Relaxed surfaces of MnPd3 (Pm-3m)

Miller indices refer to the conventional cell with roughly a = 3.9 Å. A slab's termination, or an adsorbate's site, needn't be the most stable one. Unless it was free, the lattice is the bulk crystal's, which may come from another functional.

A (100) slab with Pd2 beyond the crystal's formula (Mn4Pd14, net moment 0.5 μB), relaxed in r2SCAN:
18
Lattice="3.9014 0 0 0 3.9014 0 0 0 29.8857" pbc="T T F"
Pd 1.951 0 7.201
Pd 0 1.951 7.201
Mn 0 0 9.069
Pd 1.951 1.951 9.116
Pd 1.951 0 11.05
Pd 0 1.951 11.05
Mn 0 0 13.007
Pd 1.951 1.951 12.986
Pd 1.951 0 14.943
Pd 0 1.951 14.943
Mn 0 0 16.878
Pd 1.951 1.951 16.899
Pd 1.951 0 18.835
Pd 0 1.951 18.835
Mn 0 0 20.816
Pd 1.951 1.951 20.769
Pd 1.951 0 22.684
Pd 0 1.951 22.684

A (100) slab with Pd6 beyond the crystal's formula (Mn3Pd15, net moment 4.9 μB), relaxed in r2SCAN:
18
Lattice="3.9014 0 0 0 3.9014 0 0 0 29.8857" pbc="T T F"
Pd 0 0 7.137
Pd 1.951 1.951 7.19
Pd 1.951 0 9.12
Pd 0 1.951 9.12
Mn 0 0 11.032
Pd 1.951 1.951 11.055
Pd 1.951 0 12.992
Pd 0 1.951 12.992
Mn 0 0 14.948
Pd 1.951 1.951 14.939
Pd 1.951 0 16.893
Pd 0 1.951 16.893
Mn 0 0 18.849
Pd 1.951 1.951 18.832
Pd 1.951 0 20.765
Pd 0 1.951 20.765
Pd 0 0 22.747
Pd 1.951 1.951 22.701

A (100) slab with Pd2 beyond the crystal's formula (Mn8Pd26), relaxed in r2SCAN:
34
Lattice="5.5174 0 0 0 5.5174 0 0 0 29.8857" pbc="T T F"
Pd 1.379 1.379 7.279
Pd 4.138 1.379 7.278
Pd 4.138 4.138 7.279
Pd 0.028 2.787 9.106
Mn 2.741 2.776 9.082
Mn 0.017 5.5 9.082
Pd 2.731 5.489 9.106
Pd 1.379 1.379 11.035
Pd 4.138 4.138 11.035
Pd 4.138 1.379 11.051
Pd 1.379 4.138 11.05
Pd 2.758 0 12.991
Mn 5.515 0.002 12.984
Pd 0 2.759 12.991
Mn 2.761 2.757 12.984
Pd 1.379 1.379 14.943
Pd 4.138 1.379 14.949
Pd 1.379 4.138 14.937
Pd 4.138 4.138 14.943
Pd 2.759 0 16.895
Pd 0 2.758 16.895
Mn 2.757 2.761 16.901
Mn 0.002 5.515 16.901
Pd 4.138 1.379 18.836
Pd 1.379 4.138 18.835
Pd 1.379 1.379 18.851
Pd 4.138 4.138 18.851
Pd 2.787 0.028 20.78
Mn 5.5 0.017 20.804
Mn 2.776 2.741 20.804
Pd 5.489 2.731 20.78
Pd 1.379 1.379 22.607
Pd 1.379 4.138 22.608
Pd 4.138 4.138 22.607

A (100) slab with MnPd beyond the crystal's formula (Mn5Pd13, net moment 5 μB), relaxed in r2SCAN:
18
Lattice="3.9014 0 0 0 3.9014 0 0 0 29.8857" pbc="T T F"
Pd 1.951 1.951 7.109
Mn 0 0 7.223
Pd 1.951 0 9.083
Pd 0 1.951 9.083
Mn 0 0 11.031
Pd 1.951 1.951 11.053
Pd 1.951 0 12.997
Pd 0 1.951 12.997
Pd 1.951 1.951 14.942
Mn 0 0 14.958
Pd 1.951 0 16.894
Pd 0 1.951 16.894
Mn 0 0 18.842
Pd 1.951 1.951 18.837
Pd 1.951 0 20.796
Pd 0 1.951 20.796
Mn 0 0 22.674
Pd 1.951 1.951 22.761
